Relaxed structures from a DFT study of HfCl4 adsorbed on bare Mo(110)

They can include metastable forms and reference structures, such as a clean host or a free molecule. Learned potentials proposed many of the starting structures, and made any amorphous part.

A slab (Cl4HfMo64), relaxed in r2SCAN+rVV10 with the first 32 atoms held:
69
Lattice="10.8912 0 0 -3.6304 10.2683 0 0 0 28" pbc="T T F"
Mo 0.908 1.284 5
Mo 3.63 1.284 5
Mo 6.353 1.284 5
Mo 9.076 1.284 5
Mo 0 3.851 5
Mo 2.723 3.851 5
Mo 5.446 3.851 5
Mo 8.168 3.851 5
Mo -0.908 6.418 5
Mo 1.815 6.418 5
Mo 4.538 6.418 5
Mo 7.261 6.418 5
Mo -1.815 8.985 5
Mo 0.908 8.985 5
Mo 3.63 8.985 5
Mo 6.353 8.985 5
Mo 0 0 7.223
Mo 2.723 0 7.223
Mo 5.446 0 7.223
Mo 8.168 0 7.223
Mo -0.908 2.567 7.223
Mo 1.815 2.567 7.223
Mo 4.538 2.567 7.223
Mo 7.261 2.567 7.223
Mo -1.815 5.134 7.223
Mo 0.908 5.134 7.223
Mo 3.63 5.134 7.223
Mo 6.353 5.134 7.223
Mo -2.723 7.701 7.223
Mo 0 7.701 7.223
Mo 2.723 7.701 7.223
Mo 5.446 7.701 7.223
Mo 2.699 3.826 9.431
Mo 4.546 6.422 9.413
Mo 0.906 1.274 9.472
Mo 3.641 1.279 9.452
Mo 6.356 1.28 9.453
Mo 9.066 1.293 9.458
Mo -0.007 3.857 9.466
Mo 5.446 3.855 9.453
Mo 8.154 3.865 9.463
Mo -0.906 6.413 9.465
Mo 1.81 6.412 9.458
Mo 7.248 6.425 9.469
Mo -1.804 8.975 9.455
Mo 0.916 8.976 9.451
Mo 3.645 8.98 9.457
Mo 6.367 9.002 9.451
Mo 0.015 0.014 11.546
Mo 5.434 0.004 11.583
Mo 8.148 0.041 11.582
Mo 4.588 2.508 11.569
Mo 1.832 2.558 11.565
Mo 7.272 2.568 11.588
Mo 9.966 2.581 11.585
Mo 3.606 5.084 11.552
Mo 9.075 5.123 11.589
Mo 0.864 5.16 11.632
Mo -2.678 7.68 11.594
Mo -0.005 7.714 11.588
Mo -0.889 10.263 11.587
Mo 6.284 5.141 11.734
Mo 2.744 7.711 11.657
Mo 5.472 7.725 11.656
Cl 2.42 4.486 13.748
Hf 4.362 6.353 13.842
Cl 5.835 8.337 14.107
Cl 2.41 7.848 14.208
Cl 6.266 4.859 14.327

A slab (Cl4HfMo64), relaxed in r2SCAN+rVV10 with the first 32 atoms held:
69
Lattice="10.8912 0 0 -3.6304 10.2683 0 0 0 28" pbc="T T F"
Mo 0.908 1.284 5
Mo 3.63 1.284 5
Mo 6.353 1.284 5
Mo 9.076 1.284 5
Mo 0 3.851 5
Mo 2.723 3.851 5
Mo 5.446 3.851 5
Mo 8.168 3.851 5
Mo -0.908 6.418 5
Mo 1.815 6.418 5
Mo 4.538 6.418 5
Mo 7.261 6.418 5
Mo -1.815 8.985 5
Mo 0.908 8.985 5
Mo 3.63 8.985 5
Mo 6.353 8.985 5
Mo 0 0 7.223
Mo 2.723 0 7.223
Mo 5.446 0 7.223
Mo 8.168 0 7.223
Mo -0.908 2.567 7.223
Mo 1.815 2.567 7.223
Mo 4.538 2.567 7.223
Mo 7.261 2.567 7.223
Mo -1.815 5.134 7.223
Mo 0.908 5.134 7.223
Mo 3.63 5.134 7.223
Mo 6.353 5.134 7.223
Mo -2.723 7.701 7.223
Mo 0 7.701 7.223
Mo 2.723 7.701 7.223
Mo 5.446 7.701 7.223
Mo 3.628 1.283 9.45
Mo 9.076 1.288 9.447
Mo 2.723 3.846 9.448
Mo 8.171 3.851 9.45
Mo 7.253 6.401 9.441
Mo 0.916 9 9.441
Mo 0.92 1.269 9.477
Mo 6.358 1.29 9.464
Mo 5.441 3.844 9.463
Mo -0.013 3.865 9.477
Mo -0.934 6.417 9.452
Mo 1.823 6.414 9.453
Mo 4.526 6.427 9.452
Mo -1.789 8.986 9.452
Mo 3.642 8.976 9.452
Mo 6.345 8.988 9.453
Mo 5.452 0.04 11.545
Mo 6.346 5.095 11.545
Mo 8.169 0.012 11.582
Mo 10.863 0.037 11.562
Mo 1.836 2.562 11.582
Mo 4.515 2.565 11.589
Mo 7.283 2.569 11.589
Mo 9.963 2.572 11.582
Mo 0.935 5.097 11.562
Mo 3.631 5.121 11.582
Mo 8.101 7.648 11.565
Mo 2.772 7.66 11.644
Mo 5.396 7.742 11.644
Mo 0.067 7.755 11.566
Mo -1.81 5.157 11.733
Mo -0.912 10.244 11.734
Cl 1.201 7.544 13.906
Hf -1.363 7.7 13.852
Cl 6.965 7.856 13.906
Cl -1.556 5.271 14.312
Cl -1.166 10.129 14.314

A slab (Cl4HfMo64), relaxed in rev-vdW-DF2 with the first 32 atoms held:
69
Lattice="10.9054 0 0 -3.6351 10.2817 0 0 0 28.0364" pbc="T T F"
Mo 0.909 1.286 5.007
Mo 3.635 1.286 5.007
Mo 6.361 1.286 5.007
Mo 9.088 1.286 5.007
Mo 0 3.856 5.007
Mo 2.727 3.856 5.007
Mo 5.453 3.856 5.007
Mo 8.179 3.856 5.007
Mo -0.909 6.426 5.007
Mo 1.817 6.426 5.007
Mo 4.544 6.426 5.007
Mo 7.27 6.426 5.007
Mo -1.817 8.997 5.007
Mo 0.909 8.997 5.007
Mo 3.635 8.997 5.007
Mo 6.361 8.997 5.007
Mo 0 0 7.232
Mo 2.727 0 7.232
Mo 5.453 0 7.232
Mo 8.179 0 7.232
Mo -0.909 2.57 7.232
Mo 1.817 2.57 7.232
Mo 4.544 2.57 7.232
Mo 7.27 2.57 7.232
Mo -1.817 5.141 7.232
Mo 0.909 5.141 7.232
Mo 3.635 5.141 7.232
Mo 6.361 5.141 7.232
Mo -2.727 7.711 7.232
Mo 0 7.711 7.232
Mo 2.727 7.711 7.232
Mo 5.453 7.711 7.232
Mo 0.895 1.254 9.44
Mo 2.728 3.866 9.425
Mo 3.633 1.28 9.47
Mo 6.35 1.292 9.463
Mo 9.081 1.293 9.462
Mo 0.006 3.859 9.465
Mo 5.442 3.867 9.469
Mo 8.174 3.857 9.464
Mo -0.889 6.417 9.473
Mo 1.829 6.414 9.482
Mo 4.556 6.445 9.461
Mo 7.282 6.421 9.468
Mo -1.808 8.994 9.477
Mo 0.904 8.996 9.476
Mo 3.623 9.002 9.466
Mo 6.353 8.992 9.481
Mo 5.463 0.001 11.601
Mo 8.169 0.013 11.599
Mo 10.889 0.013 11.578
Mo 1.777 2.529 11.567
Mo 7.278 2.564 11.596
Mo 9.925 2.596 11.582
Mo -1.817 5.149 11.6
Mo 6.409 5.137 11.591
Mo -2.709 7.702 11.596
Mo -0.005 7.705 11.604
Mo 2.692 7.747 11.605
Mo 5.46 7.727 11.564
Mo -0.861 10.248 11.647
Mo 4.544 2.598 11.674
Mo 0.937 5.08 11.749
Mo 3.648 5.173 11.675
Cl 1.639 1.182 13.761
Hf 2.715 3.665 13.871
Cl 4.078 5.732 14.133
Cl 4.799 2.338 14.222
Cl 0.658 4.966 14.335

A slab (Cl4HfMo64), relaxed in vdW-DF2 with the first 32 atoms held:
69
Lattice="11.1831 0 0 -3.7277 10.5435 0 0 0 28.7504" pbc="T T F"
Mo 0.932 1.318 5.134
Mo 3.727 1.318 5.134
Mo 6.523 1.318 5.134
Mo 9.319 1.318 5.134
Mo 0 3.954 5.134
Mo 2.796 3.954 5.134
Mo 5.592 3.954 5.134
Mo 8.387 3.954 5.134
Mo -0.932 6.59 5.134
Mo 1.864 6.59 5.134
Mo 4.66 6.59 5.134
Mo 7.456 6.59 5.134
Mo -1.864 9.226 5.134
Mo 0.932 9.226 5.134
Mo 3.727 9.226 5.134
Mo 6.523 9.226 5.134
Mo 0 0 7.417
Mo 2.796 0 7.417
Mo 5.592 0 7.417
Mo 8.387 0 7.417
Mo -0.932 2.636 7.417
Mo 1.864 2.636 7.417
Mo 4.66 2.636 7.417
Mo 7.456 2.636 7.417
Mo -1.864 5.272 7.417
Mo 0.932 5.272 7.417
Mo 3.727 5.272 7.417
Mo 6.523 5.272 7.417
Mo -2.796 7.907 7.417
Mo 0 7.907 7.417
Mo 2.796 7.907 7.417
Mo 5.592 7.907 7.417
Mo 0.917 1.298 9.697
Mo 3.717 1.329 9.721
Mo 6.504 1.332 9.715
Mo 9.308 1.327 9.709
Mo 0.014 3.947 9.721
Mo 2.796 3.954 9.69
Mo 5.577 3.96 9.721
Mo 8.387 3.954 9.709
Mo -0.913 6.576 9.714
Mo 1.875 6.579 9.72
Mo 4.674 6.61 9.698
Mo 7.466 6.58 9.708
Mo -1.852 9.219 9.708
Mo 0.932 9.225 9.709
Mo 3.715 9.233 9.709
Mo 6.524 9.225 9.726
Mo 5.597 0.003 11.89
Mo 8.373 0.009 11.892
Mo 7.455 2.63 11.89
Mo 10.191 2.646 11.884
Mo -1.865 5.278 11.889
Mo 6.582 5.261 11.884
Mo -2.782 7.898 11.892
Mo -0.007 7.906 11.889
Mo 5.605 7.926 11.853
Mo 2.765 7.96 11.885
Mo -0.902 10.492 11.884
Mo 7.443 10.525 11.853
Mo 1.829 2.585 11.958
Mo 4.622 2.664 12.024
Mo 0.966 5.246 12.018
Mo 3.763 5.322 11.957
Hf 2.789 3.958 14.303
Cl 1.326 1.893 14.544
Cl 4.234 6.036 14.541
Cl 4.841 2.516 14.708
Cl 0.732 5.403 14.694
